Relaxed crystal structures

La6Pb3N2 (I4/mmm), relaxed in r2SCAN:
{"group": "I4/mmm", "cell": {"a": 5.011, "c": 26.647}, "sites": [["La", "4e", 0, 0, 0.306], ["La", "8g", 0, 0.5, 0.0853], ["Pb", "2a", 0, 0, 0], ["Pb", "4e", 0, 0, 0.1763], ["N", "4e", 0, 0, 0.3937]]}
